Relaxed structures from a DFT study of a Si dangling bond (backed by one Ge, one O and one Si) near the interface of HfO2/SiO2 on Si0.75Ge0.25(001) strained to Si

They can include metastable forms and reference structures, such as a clean host or a free molecule. Learned potentials proposed many of the starting structures, and made any amorphous part.

A reaction's end (Ge22H4Hf33O130Si100, charge +1, net moment 1 μB), relaxed in r2SCAN:
289
Lattice="10.8885 0 0 0 10.8885 0 1.0626 -0.3853 38.1647" pbc="T T T"
O 2.839 2.77 0.094
O 8.308 8.14 0.142
Si 4.048 3.865 0.218
Si 9.476 9.273 0.197
Si 1.591 1.752 0.323
Si 1.999 7.058 0.286
Si 4.069 9.392 0.272
Si 7.204 6.981 0.398
Si 7.504 1.804 0.479
Si 9.144 3.575 0.48
Ge 2.825 0.059 1.534
Si 0.244 8.138 1.491
Si 8.515 0.055 1.63
Si 5.678 2.775 1.601
Si 3.071 5.509 1.634
Ge 5.585 8.182 1.624
Ge 8.301 5.39 1.729
Ge 0.063 2.756 1.762
Si 4.293 1.376 2.927
Ge 1.555 4.215 2.989
Si 9.809 6.79 2.95
Si 1.518 9.522 2.96
Ge 7.017 9.617 2.96
Si 6.913 4.091 3.127
Si 4.333 6.809 3.105
Si 9.763 1.295 3.171
Ge 2.93 2.737 4.344
Ge 8.403 8.161 4.332
Si 5.609 0.044 4.364
Si 8.341 2.714 4.421
Si 0.198 5.51 4.427
Si 2.908 8.202 4.361
Si 0.257 -0.046 4.46
Si 5.649 5.473 4.506
Si 6.969 1.369 5.747
Si 1.562 6.857 5.747
Si 1.588 1.368 5.79
Si 4.254 4.104 5.774
Si 9.73 4.096 5.769
Si 7.046 6.83 5.807
Si 9.737 9.52 5.763
Si 4.282 9.55 5.758
Ge 8.351 0.002 7.124
Si 0.206 2.73 7.143
Ge 5.604 2.718 7.139
Ge 2.899 5.479 7.147
Si 5.662 8.194 7.142
Si 2.964 0.046 7.156
Si 8.406 5.47 7.162
Ge 11.064 8.151 7.163
Si 9.731 1.37 8.509
Si 1.537 4.099 8.533
Ge 6.992 4.12 8.536
Si 4.324 6.816 8.514
Si 7.002 9.534 8.547
Ge 1.562 9.576 8.533
Si 4.286 1.373 8.582
Si 9.72 6.796 8.588
Si 5.688 0.025 9.922
Si 11.028 0.015 9.906
Ge 8.352 2.691 9.938
Si 2.934 2.792 9.896
Si 11.092 5.441 9.935
Si 5.614 5.466 9.937
Ge 2.982 8.18 9.915
Si 8.351 8.177 9.926
Si 1.536 1.409 11.143
Si 9.699 4.105 11.276
Si 1.607 6.788 11.272
Si 6.962 6.839 11.274
Si 9.684 9.535 11.331
Si 4.361 9.568 11.276
Si 6.997 1.331 11.391
Si 4.293 4.108 11.355
Ge 2.94 0.103 12.501
Ge 11.039 2.672 12.573
Si 11.169 8.197 12.588
Si 5.64 2.715 12.745
Ge 8.266 5.432 12.669
Si 2.972 5.533 12.717
Ge 5.646 8.178 12.743
Si 8.345 -0.031 12.798
Si 9.925 6.678 13.845
Ge 1.56 4.089 13.933
Si 1.64 9.593 13.881
Si 4.254 1.339 14.065
Si 9.756 1.309 14.076
Si 6.944 4.065 14.168
Si 4.223 6.914 14.205
Ge 6.926 9.591 14.331
H 9.236 7.773 14.807
Si 0.528 0.17 15.306
Si 2.632 2.495 15.253
Si 8.65 2.915 15.332
Si 10.887 5.173 15.313
Si 5.825 5.738 15.447
Si 3.226 8.761 15.38
Si 4.978 10.454 15.429
O 1.559 1.362 15.749
O 9.74 4.078 15.772
O 7.133 6.689 15.814
Si 8.015 8.023 15.832
O 3.079 3.287 16.591
O 8.138 2.148 16.675
O 11.152 10.233 16.699
H 5.268 -0.01 16.828
O 2.43 8.637 16.836
O 5.134 5.462 16.891
O 8.806 8.11 17.231
Si 1.245 9.376 17.697
O 6.456 3.556 18.012
Si 2.588 3.393 18.135
O 10.051 5.922 18.11
Si 7.834 2.714 18.171
O 1.058 3.995 18.198
Si 5.315 4.668 18.29
Si 9.77 7.49 18.421
O 11.177 8.275 18.396
O 9.209 3.486 18.61
O 2.672 1.925 18.772
O 3.817 4.251 18.785
Si 10.491 4.496 18.8
O 1.946 10.294 18.82
O 7.42 1.521 19.149
O 5.968 5.575 19.455
Si 2.054 0.769 19.706
O 8.991 7.686 19.837
O 11.439 1.282 20.057
O 6.661 10.065 20.147
Si 7.518 0.544 20.429
O 10.704 4.748 20.364
O 9.118 0.263 20.584
O 2.918 0.557 21.042
Si 6.396 5.19 20.979
Si 10.374 1.033 21.225
O 7.838 4.525 21.231
Si 9.195 7.985 21.429
Hf 5.994 8.802 21.501
O 5.284 4.159 21.589
O 6.399 6.663 21.674
O 10.375 8.951 21.731
O 7.07 1.202 21.822
O 3.244 5.746 21.821
Hf 9.718 4.461 22.005
O 4.142 8.216 22.012
O 10.02 2.42 22.059
O 7.86 8.577 22.243
O 2.861 3.126 22.321
O 9.328 6.577 22.275
O 1.545 7.69 22.306
Si 3.888 4.358 22.352
O 11.019 0.274 22.503
Si 3.01 7.178 22.525
O 5.372 10.279 22.749
Hf 3.154 1.024 22.961
O 11.295 4.805 23.302
Hf 0.692 9.226 23.289
O 2.58 9.944 23.449
Hf 7.576 6.635 23.518
Hf 6.575 0.839 23.717
O 4.903 1.954 23.756
O 1.587 1.802 23.888
O 3.836 4.595 24.007
O 6.466 5.002 23.976
Hf 10.43 1.527 24.134
O 8.859 4.849 24.111
O 8.405 1.968 24.171
O 3.345 7.206 24.2
O 5.872 7.615 24.197
Hf 1.845 3.817 24.337
Hf 4.427 9.191 24.305
O 11.46 7.817 24.817
Hf 10.426 6.022 24.899
O 10.637 10.588 24.898
O 8.731 7.445 24.959
Hf 5.033 5.914 25.145
O 6.215 10.136 25.061
O 3.711 0.324 25.217
Hf 7.497 3.596 25.175
O 10.999 3.065 25.418
O 1.378 5.47 25.624
O 6.579 1.66 25.716
Hf 4.539 2.189 25.895
O 2.714 2.999 26.058
O 5.582 4.002 26.084
Hf 2.15 7.305 26.174
O 3.71 8.76 26.199
O 6.698 6.257 26.475
O 3.754 6.013 26.666
O 8.597 9.758 26.687
O 9.792 5.982 26.772
Hf 6.812 -0.263 26.931
O 1.45 0.764 27.009
Hf 8.294 7.575 26.955
O 1.274 9.106 27.03
Hf 10.515 10.407 26.955
O 7.992 3.744 27.064
Hf 3.011 10.461 27.073
O 9.918 1.442 27.187
Hf 0.933 2.702 27.322
O 4.687 0.87 27.515
O 6.494 8.793 27.72
Hf 6.505 4.901 28.05
O 1.938 6.888 28.231
O 9.966 7.931 28.186
O 7.263 1.117 28.356
O 10.385 3.899 28.363
Hf 8.872 2.48 28.539
O 2.239 3.773 28.478
O 4.902 3.645 28.6
Hf 3.372 5.456 28.652
O 8.017 6.158 28.705
Hf 9.95 5.838 28.915
O 5.219 6.368 29.004
O 2.761 9.707 29.029
O 10.614 10.321 29.035
Hf 0.827 8.497 29.14
Hf 5.594 1.866 29.365
O 0.918 1.852 29.505
O 7.294 3.456 29.561
Hf 5.761 8.307 29.552
O 5.405 10.462 29.814
O 3.726 1.49 30.056
O 11.064 6.921 30.276
O 9.272 1.867 30.433
Hf 2.351 2.951 30.36
O 2.902 5.095 30.538
O 7.377 8.183 30.529
Hf 10.893 0.475 30.746
Hf 3.604 10.345 30.679
O 9.53 4.654 30.893
O 4.395 8.45 31.047
O 0.91 9.347 31.047
O 5.845 2.491 31.396
Hf 7.922 3.229 31.553
O 1.941 0.843 31.759
O 1.047 3.674 31.809
Si 10.568 4.49 32.111
Si 7.702 8.388 32.098
O 3.493 3.363 32.23
O 7.065 4.914 32.228
Hf 11.154 7.852 32.299
O 9.873 0.078 32.436
O 2.384 7.197 32.419
O 9.163 7.827 32.369
O 7.452 9.937 32.465
Hf 2.505 5.169 32.614
Si 4.825 2.585 32.67
O 7.797 1.692 32.789
O 11.225 5.798 32.782
O 6.489 7.576 32.913
O 3.205 9.822 32.857
O 4.256 1.102 33.045
Si 8.398 0.23 33.075
Si 2.742 0.46 33.146
O 4.713 5.926 33.096
Hf 4.045 7.935 33.117
O 9.744 3.571 33.209
Si 6.363 5.922 33.242
O 5.433 3.306 34.003
O 11.194 8.705 34.092
O 1.917 0.766 34.465
O 2.424 5.17 34.579
O 8.251 0.045 34.701
O 7.174 5.822 34.657
Si 9.966 3.418 34.868
O 3.406 7.586 34.977
O 11.493 2.871 35.211
O 8.777 2.49 35.416
O 9.628 4.896 35.417
O 9.25 7.454 35.401
O 3.477 2.53 35.487
Si 5.104 2.784 35.526
Si 10.751 8.12 35.518
Si 1.944 1.951 35.579
Si 8.479 6.043 35.607
Si 2.428 6.424 35.595
Si 7.793 1.222 35.705
O 6.181 1.551 35.669
O 11.812 6.958 35.892
O 5.438 3.78 36.781
O 10.807 9.199 36.769
O 1.846 1.264 37.047
O 2.841 5.847 37.067
O 7.866 5.969 37.114
O 8.115 0.755 37.212
H 5.788 9.582 37.235
H 10.716 3.636 37.336
O 4.017 7.909 37.969

A reaction's end (Ge22H4Hf33O130Si100, charge +1, net moment 1 μB), relaxed in r2SCAN:
289
Lattice="10.8885 0 0 0 10.8885 0 1.0626 -0.3853 38.1647" pbc="T T T"
O 2.845 2.783 0.096
O 8.313 8.152 0.143
Si 4.053 3.878 0.215
Si 9.481 9.284 0.193
Si 1.597 1.764 0.324
Si 2.005 7.071 0.285
Si 4.076 9.405 0.271
Si 7.209 6.993 0.397
Si 7.51 1.817 0.478
Si 9.151 3.588 0.479
Ge 2.834 0.073 1.534
Si 0.251 8.154 1.491
Si 8.524 0.068 1.628
Si 5.685 2.791 1.6
Si 3.078 5.523 1.633
Ge 5.593 8.196 1.623
Ge 8.309 5.403 1.729
Ge 0.071 2.77 1.762
Si 4.302 1.392 2.928
Ge 1.563 4.229 2.988
Si 9.815 6.806 2.951
Si 1.526 9.538 2.96
Ge 7.025 9.632 2.958
Si 6.921 4.106 3.128
Si 4.341 6.823 3.104
Si 9.771 1.309 3.17
Ge 2.939 2.754 4.345
Ge 8.409 8.177 4.335
Si 5.62 0.06 4.364
Si 8.35 2.729 4.42
Si 0.207 5.526 4.425
Si 2.918 8.219 4.36
Si 0.267 -0.029 4.46
Si 5.656 5.489 4.506
Si 6.98 1.385 5.748
Si 1.572 6.873 5.744
Si 1.597 1.385 5.791
Si 4.264 4.121 5.777
Si 9.739 4.114 5.766
Si 7.049 6.848 5.811
Si 9.748 9.536 5.761
Si 4.293 9.567 5.757
Ge 8.366 0.02 7.124
Ge 5.615 2.734 7.141
Si 0.218 2.754 7.142
Ge 2.91 5.501 7.148
Si 2.977 0.064 7.155
Si 8.41 5.484 7.159
Si 5.667 8.214 7.151
Ge 11.075 8.166 7.16
Si 9.742 1.397 8.507
Si 1.552 4.122 8.535
Ge 7.001 4.135 8.539
Si 4.329 6.834 8.526
Ge 1.577 9.59 8.528
Si 7.016 9.557 8.548
Si 4.297 1.389 8.585
Si 9.728 6.811 8.579
Si 5.703 0.047 9.927
Si 11.058 0.047 9.892
Ge 8.362 2.709 9.945
Si 2.952 2.818 9.898
Si 5.628 5.482 9.942
Si 11.086 5.452 9.93
Ge 2.989 8.208 9.934
Si 8.36 8.185 9.919
Si 1.558 1.438 11.147
Si 9.716 4.11 11.284
Si 1.606 6.775 11.28
Si 6.97 6.858 11.279
Si 4.393 9.582 11.289
Si 9.67 9.591 11.299
Si 7.005 1.359 11.403
Si 4.31 4.126 11.368
Ge 3.018 0.177 12.49
Si 0.429 8.397 12.462
Ge 11.053 2.679 12.588
Ge 8.294 5.448 12.649
Si 2.977 5.542 12.728
Si 8.335 -0.024 12.801
Si 5.672 2.755 12.779
Ge 5.681 8.2 12.764
H 10.542 7.741 13.766
Ge 1.576 4.091 13.939
Si 1.733 9.679 13.881
Si 9.759 1.303 14.071
Si 4.318 1.354 14.111
Si 6.98 4.118 14.207
Si 4.23 6.919 14.194
Si 9.544 6.623 14.284
Ge 7.04 9.526 14.358
Si 0.541 0.184 15.308
Si 2.655 2.501 15.267
Si 8.67 2.897 15.356
Si 10.928 5.126 15.392
Si 3.286 8.774 15.375
Si 5.077 10.43 15.429
Si 5.781 5.76 15.502
O 1.562 1.381 15.747
Si 8.156 7.846 15.729
O 9.824 3.974 15.841
O 6.931 6.814 16
O 3.068 3.287 16.615
O 8.112 2.129 16.678
O 11.183 10.22 16.685
H 5.324 -0.029 16.834
O 2.465 8.645 16.813
O 5.034 5.373 16.889
O 8.864 8.092 17.178
Si 1.267 9.351 17.685
O 6.429 3.53 18.019
O 10.044 5.892 18.1
Si 7.81 2.693 18.177
Si 2.567 3.362 18.157
O 1.035 3.954 18.215
Si 5.274 4.629 18.304
Si 9.785 7.474 18.384
O 11.213 8.23 18.366
O 9.182 3.465 18.623
O 2.656 1.882 18.763
O 3.79 4.205 18.835
Si 10.47 4.47 18.805
O 1.949 10.256 18.828
O 7.4 1.497 19.15
O 5.94 5.551 19.45
Si 2.045 0.734 19.709
O 9.013 7.681 19.809
O 11.428 1.245 20.055
O 6.642 10.05 20.148
Si 7.504 0.524 20.43
O 10.687 4.732 20.365
O 9.103 0.243 20.584
O 2.908 0.538 21.048
Si 6.379 5.173 20.973
Si 10.36 1.011 21.224
O 7.823 4.512 21.229
Si 9.194 7.969 21.405
Hf 5.982 8.785 21.497
O 5.273 4.141 21.593
O 6.381 6.647 21.666
O 10.369 8.936 21.728
O 7.06 1.187 21.823
O 3.237 5.733 21.823
Hf 9.702 4.444 22.003
O 4.128 8.206 22.017
O 10.01 2.403 22.054
O 7.854 8.557 22.219
O 2.849 3.113 22.324
O 9.318 6.562 22.256
O 1.533 7.672 22.313
Si 3.878 4.344 22.354
O 11.004 0.258 22.506
Si 3 7.164 22.527
O 5.365 10.265 22.749
Hf 3.143 1.011 22.965
O 11.283 4.79 23.3
Hf 0.68 9.212 23.289
Hf 7.571 6.624 23.504
O 2.567 9.93 23.453
Hf 6.565 0.828 23.716
O 4.894 1.944 23.755
O 1.575 1.789 23.889
O 3.827 4.582 24.009
O 6.459 4.994 23.975
Hf 10.42 1.516 24.132
O 8.849 4.841 24.106
O 8.395 1.961 24.169
O 3.337 7.192 24.202
O 5.866 7.605 24.188
Hf 1.834 3.805 24.336
Hf 4.419 9.178 24.301
O 11.449 7.807 24.821
Hf 10.418 6.011 24.896
O 10.626 10.579 24.901
O 8.721 7.434 24.951
Hf 5.026 5.906 25.142
O 6.204 10.126 25.062
O 3.7 0.317 25.214
Hf 7.488 3.588 25.174
O 10.989 3.055 25.419
O 1.37 5.46 25.622
O 6.57 1.652 25.716
Hf 4.531 2.182 25.892
O 2.704 2.989 26.058
O 5.574 3.995 26.084
Hf 2.142 7.296 26.173
O 3.702 8.751 26.196
O 6.688 6.253 26.476
O 3.747 6.004 26.666
O 8.588 9.75 26.685
O 9.781 5.974 26.768
Hf 6.803 -0.269 26.93
Hf 8.286 7.568 26.948
O 1.442 0.755 27.011
O 1.267 9.099 27.029
Hf 10.506 10.398 26.956
O 7.984 3.738 27.063
Hf 3.003 10.454 27.069
O 9.91 1.433 27.19
Hf 0.926 2.695 27.321
O 4.678 0.864 27.513
O 6.486 8.787 27.719
Hf 6.498 4.897 28.049
O 1.928 6.879 28.23
O 9.962 7.926 28.179
O 7.255 1.112 28.356
O 10.378 3.893 28.362
Hf 8.864 2.475 28.537
O 2.232 3.768 28.48
O 4.895 3.641 28.602
Hf 3.366 5.45 28.652
O 8.011 6.154 28.704
Hf 9.944 5.835 28.911
O 5.212 6.363 29.006
O 2.756 9.699 29.026
O 10.606 10.314 29.037
Hf 0.822 8.492 29.138
Hf 5.587 1.861 29.364
O 0.912 1.847 29.507
O 7.287 3.452 29.56
Hf 5.756 8.302 29.551
O 5.397 10.457 29.814
O 3.719 1.485 30.058
O 11.055 6.919 30.276
O 9.265 1.863 30.433
Hf 2.345 2.947 30.361
O 2.895 5.092 30.54
O 7.374 8.184 30.53
Hf 10.887 0.471 30.746
Hf 3.595 10.339 30.677
O 9.525 4.649 30.893
O 4.39 8.446 31.047
O 0.91 9.343 31.046
O 5.841 2.486 31.396
Hf 7.917 3.226 31.551
O 1.937 0.84 31.762
O 1.043 3.67 31.811
Si 10.565 4.487 32.111
Si 7.699 8.389 32.098
O 3.49 3.361 32.232
O 7.063 4.912 32.23
Hf 11.152 7.85 32.296
O 9.869 0.076 32.438
O 2.381 7.194 32.419
O 9.16 7.828 32.371
O 7.448 9.937 32.47
Hf 2.501 5.166 32.615
Si 4.822 2.583 32.67
O 7.794 1.692 32.793
O 11.221 5.795 32.781
O 6.486 7.575 32.913
O 3.204 9.821 32.858
Si 8.395 0.23 33.078
Si 2.74 0.459 33.148
O 4.253 1.102 33.051
O 4.711 5.924 33.099
Hf 4.043 7.933 33.114
O 9.743 3.571 33.212
Si 6.361 5.921 33.242
O 5.433 3.307 34.002
O 11.195 8.705 34.09
O 1.918 0.767 34.469
O 2.421 5.173 34.581
O 8.25 0.048 34.705
O 7.175 5.824 34.658
Si 9.966 3.421 34.869
O 3.404 7.589 34.977
O 11.493 2.872 35.214
O 8.776 2.495 35.42
O 9.629 4.9 35.419
O 9.251 7.458 35.403
O 3.477 2.535 35.49
Si 5.104 2.788 35.525
Si 10.752 8.124 35.517
Si 1.945 1.954 35.58
Si 8.48 6.048 35.607
Si 2.427 6.428 35.595
Si 7.793 1.227 35.707
O 6.181 1.555 35.674
O 11.811 6.962 35.897
O 5.441 3.788 36.778
O 10.809 9.207 36.765
O 1.85 1.271 37.051
O 2.844 5.857 37.069
O 7.87 5.977 37.116
O 8.116 0.763 37.217
H 5.794 9.594 37.233
H 10.726 3.652 37.337
O 4.022 7.923 37.969

A reaction's end (Ge22H4Hf33O130Si100, charge +1, net moment 1 μB), relaxed in r2SCAN:
289
Lattice="10.8885 0 0 0 10.8885 0 1.0626 -0.3853 38.1647" pbc="T T T"
O 2.837 2.772 0.097
O 8.305 8.142 0.144
Si 4.045 3.867 0.221
Si 9.473 9.274 0.199
Si 1.587 1.754 0.325
Si 1.995 7.062 0.287
Si 4.064 9.396 0.277
Si 7.201 6.983 0.4
Si 7.5 1.807 0.481
Si 9.138 3.578 0.483
Ge 2.821 0.062 1.541
Si 0.24 8.14 1.498
Si 8.511 0.057 1.632
Si 5.673 2.777 1.606
Si 3.067 5.513 1.635
Ge 5.581 8.184 1.626
Ge 8.297 5.392 1.736
Ge 0.059 2.758 1.764
Si 4.289 1.379 2.935
Ge 1.55 4.22 2.988
Si 9.804 6.793 2.96
Si 1.513 9.525 2.967
Ge 7.013 9.62 2.962
Si 6.909 4.093 3.134
Si 4.329 6.812 3.108
Si 9.758 1.298 3.174
Ge 2.923 2.745 4.347
Ge 8.394 8.165 4.34
Si 5.608 0.044 4.371
Si 8.337 2.715 4.427
Si 0.195 5.51 4.434
Si 2.905 8.204 4.367
Si 0.25 -0.042 4.466
Si 5.642 5.477 4.511
Si 1.579 1.379 5.792
Si 6.97 1.367 5.755
Si 4.248 4.108 5.78
Si 9.725 4.098 5.777
Si 7.035 6.836 5.816
Si 1.56 6.857 5.755
Si 9.732 9.522 5.77
Si 4.279 9.551 5.765
Ge 8.35 0.002 7.139
Si 2.958 0.056 7.15
Ge 5.6 2.719 7.139
Si 11.086 2.733 7.158
Ge 2.899 5.483 7.16
Si 8.399 5.476 7.164
Si 5.652 8.196 7.163
Ge 11.058 8.15 7.167
Si 9.73 1.368 8.532
Si 1.53 4.108 8.544
Ge 6.986 4.123 8.533
Si 4.314 6.817 8.544
Ge 1.556 9.589 8.522
Si 4.281 1.373 8.582
Si 9.711 6.798 8.594
Si 7.002 9.534 8.564
Si 5.678 0.03 9.928
Si 11.03 0.001 9.924
Ge 8.337 2.698 9.943
Si 2.932 2.795 9.897
Si 11.081 5.448 9.946
Ge 2.958 8.205 9.92
Si 8.351 8.175 9.946
Si 5.627 5.463 9.953
Si 1.557 1.396 11.148
Si 9.676 4.115 11.284
Si 6.984 6.819 11.302
Si 1.539 6.858 11.28
Si 4.368 9.559 11.284
Si 6.978 1.345 11.396
Si 4.286 4.104 11.358
Si 9.683 9.532 11.358
Ge 2.948 0.085 12.523
Ge 10.996 2.612 12.547
Si 2.993 5.626 12.637
Ge 8.325 5.457 12.726
Ge 5.672 8.182 12.747
Si 11.087 8.175 12.7
Si 8.308 -0.043 12.784
Si 5.642 2.731 12.78
Ge 1.354 4.314 13.7
Si 1.647 9.578 13.897
Si 4.377 1.203 14.085
Si 9.72 1.278 14.082
Si 9.754 6.831 14.117
H 2.568 3.338 14.246
Si 6.96 4.085 14.188
Si 4.233 6.909 14.2
Ge 7.056 9.478 14.35
Si 0.515 0.15 15.298
Si 8.65 2.904 15.344
Si 2.813 2.285 15.371
Si 10.861 5.199 15.373
Si 3.252 8.744 15.383
Si 5.102 10.325 15.446
Si 5.824 5.746 15.472
Si 8.254 7.81 15.646
O 1.487 1.436 15.668
O 9.768 4.039 15.791
O 7.056 6.733 15.9
O 3.043 3.292 16.588
O 8.142 2.135 16.687
O 11.214 10.266 16.729
H 5.326 -0.075 16.837
O 2.465 8.629 16.843
O 5.077 5.42 16.881
O 8.897 8.072 17.131
Si 1.28 9.359 17.709
O 6.458 3.558 17.999
O 10.076 5.902 18.09
Si 7.831 2.712 18.176
Si 2.577 3.375 18.157
O 1.057 3.97 18.223
Si 5.305 4.657 18.286
Si 9.791 7.484 18.367
O 11.212 8.253 18.388
O 9.206 3.479 18.622
O 2.672 1.882 18.731
O 3.816 4.214 18.797
Si 10.489 4.487 18.809
O 1.98 10.257 18.85
O 7.401 1.532 19.16
O 5.952 5.567 19.45
Si 2.071 0.747 19.711
O 9.008 7.686 19.789
O 0.569 1.267 20.056
O 6.656 10.07 20.142
Si 7.52 0.543 20.427
O 10.703 4.751 20.368
O 9.124 0.266 20.56
O 2.943 0.569 21.044
Si 6.389 5.186 20.973
Si 10.377 1.028 21.215
O 7.832 4.522 21.223
Si 9.201 7.978 21.386
Hf 5.993 8.804 21.49
O 5.282 4.152 21.589
O 6.389 6.661 21.664
O 10.379 8.943 21.709
O 7.088 1.192 21.828
O 3.25 5.747 21.817
O 10.023 2.416 22.047
Hf 9.711 4.458 22.003
O 4.14 8.221 22.012
O 9.323 6.574 22.244
O 7.866 8.571 22.207
O 2.858 3.129 22.324
O 1.546 7.685 22.303
Si 3.889 4.358 22.354
O 11.01 0.267 22.497
Si 3.012 7.178 22.521
O 5.377 10.28 22.746
Hf 3.157 1.026 22.969
O 11.292 4.804 23.298
Hf 0.686 9.221 23.276
O 2.574 9.944 23.443
Hf 7.581 6.64 23.499
Hf 6.577 0.84 23.718
O 4.907 1.959 23.755
O 1.582 1.802 23.883
O 3.836 4.598 24.007
O 6.469 5.01 23.97
Hf 10.429 1.527 24.127
O 8.859 4.855 24.099
O 8.406 1.977 24.168
O 3.347 7.207 24.196
O 5.876 7.62 24.185
Hf 1.843 3.818 24.334
Hf 4.427 9.191 24.295
O 11.459 7.817 24.811
Hf 10.427 6.023 24.895
O 8.73 7.447 24.948
O 10.632 10.589 24.894
Hf 5.037 5.921 25.139
O 6.212 10.138 25.061
O 3.708 0.33 25.207
Hf 7.497 3.602 25.171
O 10.998 3.066 25.415
O 1.378 5.471 25.62
O 6.582 1.664 25.716
Hf 4.542 2.194 25.895
O 2.713 2.999 26.054
O 5.583 4.007 26.078
Hf 2.15 7.307 26.168
O 3.71 8.764 26.19
O 6.697 6.262 26.473
O 3.755 6.017 26.661
O 8.595 9.76 26.683
O 9.788 5.984 26.766
Hf 6.809 -0.261 26.93
Hf 8.294 7.578 26.947
O 1.449 0.765 27.004
O 1.273 9.107 27.025
Hf 10.514 10.409 26.951
O 7.992 3.748 27.061
Hf 3.01 10.463 27.066
O 9.918 1.444 27.187
Hf 0.932 2.704 27.318
O 4.687 0.868 27.509
O 6.493 8.795 27.718
Hf 6.504 4.905 28.047
O 1.937 6.89 28.226
O 9.967 7.933 28.179
O 7.263 1.119 28.355
O 10.385 3.902 28.359
Hf 8.871 2.484 28.536
O 2.239 3.775 28.474
O 4.902 3.644 28.592
Hf 3.37 5.458 28.647
O 8.017 6.162 28.702
Hf 9.949 5.842 28.911
O 5.218 6.369 29.002
O 2.762 9.709 29.022
O 10.613 10.322 29.031
Hf 0.827 8.5 29.136
Hf 5.594 1.868 29.364
O 0.917 1.854 29.502
Hf 5.76 8.309 29.549
O 7.293 3.46 29.559
O 5.404 10.464 29.812
O 3.725 1.493 30.053
O 11.062 6.925 30.273
O 9.271 1.871 30.43
Hf 2.35 2.954 30.357
O 2.901 5.098 30.534
O 7.376 8.186 30.528
Hf 10.893 0.478 30.743
Hf 3.601 10.347 30.675
O 9.529 4.657 30.891
O 4.393 8.453 31.044
O 0.912 9.35 31.044
O 5.844 2.494 31.394
Hf 7.922 3.233 31.551
O 1.94 0.847 31.757
O 1.047 3.678 31.806
Si 10.568 4.494 32.109
Si 7.702 8.392 32.096
O 3.493 3.368 32.227
O 7.065 4.917 32.228
Hf 11.154 7.857 32.297
O 9.873 0.081 32.433
O 2.383 7.201 32.416
O 9.163 7.832 32.367
O 7.452 9.941 32.464
Hf 2.505 5.173 32.611
Si 4.824 2.59 32.669
O 7.798 1.696 32.787
O 11.225 5.802 32.779
O 6.489 7.58 32.913
O 3.205 9.826 32.854
O 4.255 1.107 33.044
Si 8.398 0.234 33.074
Si 2.742 0.465 33.144
O 4.712 5.93 33.094
Hf 4.045 7.939 33.115
O 9.745 3.575 33.208
Si 6.362 5.926 33.241
O 5.431 3.311 34.002
O 11.191 8.708 34.091
O 1.917 0.77 34.463
O 2.425 5.174 34.576
O 8.252 0.049 34.7
O 7.172 5.826 34.658
Si 9.966 3.422 34.868
O 3.405 7.59 34.975
O 11.493 2.874 35.212
O 8.777 2.494 35.415
O 9.627 4.9 35.416
O 9.248 7.457 35.403
O 3.476 2.533 35.488
Si 5.103 2.787 35.526
Si 10.749 8.123 35.518
Si 1.943 1.954 35.579
Si 8.478 6.046 35.608
Si 2.427 6.427 35.593
Si 7.793 1.226 35.704
O 6.181 1.554 35.667
O 11.81 6.96 35.889
O 5.437 3.78 36.783
O 10.806 9.199 36.771
O 1.846 1.266 37.047
O 2.839 5.853 37.066
O 7.866 5.97 37.115
O 8.113 0.761 37.213
H 5.783 9.588 37.241
H 10.708 3.639 37.338
O 4.01 7.916 37.973
